Relaxed structures: BaLaTi2O6

Hydrostatic pressure was applied to BaLaTi2O6. The atoms and the lattice relaxed at each pressure.

BaLaTi2O6 (P4/mmm), relaxed in PBEsol (GPAW):
{"group": "P4/mmm", "cell": {"a": 3.954, "c": 7.87}, "sites": [["Ba", "1a", 0, 0, 0], ["La", "1b", 0, 0, 0.5], ["O", "1c", 0.5, 0.5, 0], ["O", "1d", 0.5, 0.5, 0.5], ["O", "4i", 0, 0.5, 0.2676], ["Ti", "2h", 0.5, 0.5, 0.2533]]}

BaLaTi2O6 (P4/mmm), at 5 GPa, relaxed in r2SCAN (VASP):
{"group": "P4/mmm", "cell": {"a": 3.94, "c": 7.844}, "sites": [["Ba", "1a", 0, 0, 0], ["La", "1b", 0, 0, 0.5], ["O", "1c", 0.5, 0.5, 0], ["O", "1d", 0.5, 0.5, 0.5], ["O", "4i", 0, 0.5, 0.2667], ["Ti", "2h", 0.5, 0.5, 0.2524]]}

BaLaTi2O6 (P4/mmm), at 5 GPa, relaxed in PBEsol (GPAW):
{"group": "P4/mmm", "cell": {"a": 3.92, "c": 7.807}, "sites": [["Ba", "1a", 0, 0, 0], ["La", "1b", 0, 0, 0.5], ["O", "1c", 0.5, 0.5, 0], ["O", "1d", 0.5, 0.5, 0.5], ["O", "4i", 0, 0.5, 0.267], ["Ti", "2h", 0.5, 0.5, 0.2527]]}

BaLaTi2O6 (P4/mmm), at 10 GPa, relaxed in r2SCAN (VASP):
{"group": "P4/mmm", "cell": {"a": 3.91, "c": 7.786}, "sites": [["Ba", "1a", 0, 0, 0], ["La", "1b", 0, 0, 0.5], ["O", "1c", 0.5, 0.5, 0], ["O", "1d", 0.5, 0.5, 0.5], ["O", "4i", 0, 0.5, 0.2663], ["Ti", "2h", 0.5, 0.5, 0.252]]}

BaLaTi2O6 (P4/mmm), at 10 GPa, relaxed in PBEsol (GPAW):
{"group": "P4/mmm", "cell": {"a": 3.89, "c": 7.75}, "sites": [["Ba", "1a", 0, 0, 0], ["La", "1b", 0, 0, 0.5], ["O", "1c", 0.5, 0.5, 0], ["O", "1d", 0.5, 0.5, 0.5], ["O", "4i", 0, 0.5, 0.2666], ["Ti", "2h", 0.5, 0.5, 0.2523]]}

BaLaTi2O6 (P4/mmm), at 15 GPa, relaxed in r2SCAN (VASP):
{"group": "P4/mmm", "cell": {"a": 3.883, "c": 7.734}, "sites": [["Ba", "1a", 0, 0, 0], ["La", "1b", 0, 0, 0.5], ["O", "1c", 0.5, 0.5, 0], ["O", "1d", 0.5, 0.5, 0.5], ["O", "4i", 0, 0.5, 0.2659], ["Ti", "2h", 0.5, 0.5, 0.2517]]}

BaLaTi2O6 (P4/mmm), at 15 GPa, relaxed in PBEsol (GPAW):
{"group": "P4/mmm", "cell": {"a": 3.863, "c": 7.698}, "sites": [["Ba", "1a", 0, 0, 0], ["La", "1b", 0, 0, 0.5], ["O", "1c", 0.5, 0.5, 0], ["O", "1d", 0.5, 0.5, 0.5], ["O", "4i", 0, 0.5, 0.2663], ["Ti", "2h", 0.5, 0.5, 0.2519]]}

BaLaTi2O6 (P4/mmm), at 20 GPa, relaxed in r2SCAN (VASP):
{"group": "P4/mmm", "cell": {"a": 3.858, "c": 7.687}, "sites": [["Ba", "1a", 0, 0, 0], ["La", "1b", 0, 0, 0.5], ["O", "1c", 0.5, 0.5, 0], ["O", "1d", 0.5, 0.5, 0.5], ["O", "4i", 0, 0.5, 0.2656], ["Ti", "2h", 0.5, 0.5, 0.2514]]}

BaLaTi2O6 (P4/mmm), at 20 GPa, relaxed in PBEsol (GPAW):
{"group": "P4/mmm", "cell": {"a": 3.839, "c": 7.651}, "sites": [["Ba", "1a", 0, 0, 0], ["La", "1b", 0, 0, 0.5], ["O", "1c", 0.5, 0.5, 0], ["O", "1d", 0.5, 0.5, 0.5], ["O", "4i", 0, 0.5, 0.266], ["Ti", "2h", 0.5, 0.5, 0.2516]]}
